Relaxed structures: Fm-3m AgBr(100) on I4/mcm Ba3TiS5(001)

4 cells of AgBr(100) on 1 of Ba3TiS5(001), with [01-1] along [100]; the film is strained by +3.8% and +3.8% in the plane and −3.2% along its normal. The learned potential PET-MAD placed the film on the substrate, for up to three pairs of terminations. DFT then relaxed up to 6 Å on each side of the interface, with the rest of the substrate held and the rest of the film rigid, and the same atoms of each slab alone.

The interface (32 Ag, 18 Ba, 32 Br, 30 S and 6 Ti atoms), relaxed in r2SCAN+rVV10:
118
Lattice="8.4275 0 0 0 8.4275 0 0 0 56" pbc="T T F"
S 3.976 4.101 6.539
Ba 3.47 6.873 6.815
Ba 1.348 3.05 6.927
S 2.66 0.915 8.679
S 1.265 5.568 8.72
S 7.304 2.8 8.866
S 5.559 7.115 8.93
Ti 0.041 4.239 10.106
Ba 4.325 4.189 10.13
Ti 4.16 8.4 10.112
Ba 8.389 0.002 10.418
S 5.363 1.309 11.471
S 1.359 3.022 11.473
S 7.19 5.414 11.542
S 2.994 7.146 11.553
S 0 0 13.607
Ba 2.854 1.36 13.607
Ba 7.067 2.854 13.607
S 4.214 4.214 13.607
Ba 1.36 5.574 13.607
Ba 5.574 7.067 13.607
S 5.47 1.257 15.714
S 1.257 2.957 15.714
S 7.171 5.47 15.714
S 2.957 7.171 15.714
Ba 0 0 17.074
Ti 4.214 0 17.074
Ti 0 4.214 17.074
Ba 4.214 4.214 17.074
S 2.957 1.257 18.433
S 7.171 2.957 18.433
S 1.257 5.47 18.433
S 5.47 7.171 18.433
S 0 0 20.541
Ba 5.574 1.36 20.541
Ba 1.36 2.854 20.541
S 4.214 4.214 20.541
Ba 7.067 5.574 20.541
Ba 2.854 7.067 20.541
S 2.915 1.265 22.628
S 7.285 2.918 22.628
S 1.314 5.442 22.61
S 5.344 7.205 22.674
Ba 8.361 8.383 23.738
Ba 4.281 4.193 23.756
Ti 0.1 4.19 24.039
Ti 4.109 0.055 24.102
S 7.184 5.559 25.121
S 5.396 1.448 25.274
S 1.503 3.167 25.518
S 2.645 7.459 25.524
Ba 3.251 1.465 27.491
Ba 0.847 5.635 27.456
Br 6.448 7.035 28.158
S 3.527 4.465 28.772
Ag 5.795 4.267 29.518
Br 8.203 3.382 29.619
Br 1.416 8.12 29.587
Ag 7.358 0.666 29.725
Ag 4.097 6.644 29.859
Br 4.737 0.836 30.348
Ag 2.75 3.432 30.757
Ag 4.773 4.604 32.41
Ag 8.403 0.326 32.457
Ag 0.302 4.372 32.506
Br 6.832 6.583 32.504
Br 2.491 6.14 32.62
Br 2.11 1.972 32.732
Br 6.575 2.589 32.744
Ag 4.355 8.241 32.77
Br 0.33 0.197 35.409
Br 4.544 0.197 35.409
Ag 2.437 2.304 35.409
Ag 6.651 2.304 35.409
Br 0.33 4.411 35.409
Br 4.544 4.411 35.409
Ag 2.437 6.518 35.409
Ag 6.651 6.518 35.409
Ag 0.33 0.197 38.188
Ag 4.544 0.197 38.188
Br 2.437 2.304 38.188
Br 6.651 2.304 38.188
Ag 0.33 4.411 38.188
Ag 4.544 4.411 38.188
Br 2.437 6.518 38.188
Br 6.651 6.518 38.188
Br 0.33 0.197 40.967
Br 4.544 0.197 40.967
Ag 2.437 2.304 40.967
Ag 6.651 2.304 40.967
Br 0.33 4.411 40.967
Br 4.544 4.411 40.967
Ag 2.437 6.518 40.967
Ag 6.651 6.518 40.967
Ag 0.33 0.197 43.746
Ag 4.544 0.197 43.746
Br 2.437 2.304 43.746
Br 6.651 2.304 43.746
Ag 0.33 4.411 43.746
Ag 4.544 4.411 43.746
Br 2.437 6.518 43.746
Br 6.651 6.518 43.746
Br 0.336 0.209 46.474
Br 4.55 0.209 46.474
Br 0.336 4.423 46.474
Br 4.55 4.423 46.474
Ag 2.453 2.319 46.63
Ag 6.667 2.319 46.63
Ag 2.453 6.532 46.63
Ag 6.667 6.532 46.63
Ag 0.338 0.209 49.197
Ag 4.552 0.209 49.197
Ag 0.338 4.423 49.197
Ag 4.552 4.423 49.197
Br 2.438 2.316 49.421
Br 6.651 2.316 49.421
Br 2.438 6.529 49.421
Br 6.651 6.529 49.421

The strained slab of Fm-3m AgBr(100) alone (32 Ag and 32 Br atoms), relaxed in r2SCAN+rVV10:
64
Lattice="8.4275 0 0 0 8.4275 0 0 0 33.6" pbc="T T F"
Br 4.779 1.016 6.931
Br 0.566 3.62 6.931
Br 4.772 5.236 6.93
Br 0.556 7.829 6.93
Ag 7.418 1.456 7.559
Ag 3.205 3.182 7.554
Ag 7.411 5.659 7.562
Ag 3.191 7.402 7.551
Ag 0.405 0.092 9.773
Ag 4.616 0.325 9.77
Ag 0.408 4.304 9.774
Ag 4.618 4.543 9.772
Br 2.381 2.024 9.936
Br 6.593 2.611 9.937
Br 2.381 6.24 9.937
Br 6.593 6.824 9.938
Br 0.319 0.205 12.671
Br 4.533 0.205 12.671
Ag 2.426 2.312 12.671
Ag 6.64 2.312 12.671
Br 0.319 4.418 12.671
Br 4.533 4.418 12.671
Ag 2.426 6.525 12.671
Ag 6.64 6.525 12.671
Ag 0.319 0.205 15.45
Ag 4.533 0.205 15.45
Br 2.426 2.312 15.45
Br 6.64 2.312 15.45
Ag 0.319 4.418 15.45
Ag 4.533 4.418 15.45
Br 2.426 6.525 15.45
Br 6.64 6.525 15.45
Br 0.319 0.205 18.229
Br 4.533 0.205 18.229
Ag 2.426 2.312 18.229
Ag 6.64 2.312 18.229
Br 0.319 4.418 18.229
Br 4.533 4.418 18.229
Ag 2.426 6.525 18.229
Ag 6.64 6.525 18.229
Ag 0.319 0.205 21.008
Ag 4.533 0.205 21.008
Br 2.426 2.312 21.008
Br 6.64 2.312 21.008
Ag 0.319 4.418 21.008
Ag 4.533 4.418 21.008
Br 2.426 6.525 21.008
Br 6.64 6.525 21.008
Br 0.326 0.217 23.736
Br 4.539 0.217 23.736
Br 0.326 4.43 23.736
Br 4.539 4.43 23.736
Ag 2.443 2.326 23.893
Ag 6.656 2.326 23.893
Ag 2.443 6.54 23.893
Ag 6.656 6.54 23.893
Ag 0.327 0.216 26.459
Ag 4.541 0.216 26.459
Ag 0.327 4.43 26.459
Ag 4.541 4.43 26.459
Br 2.427 2.323 26.684
Br 6.641 2.323 26.684
Br 2.427 6.537 26.684
Br 6.641 6.537 26.684
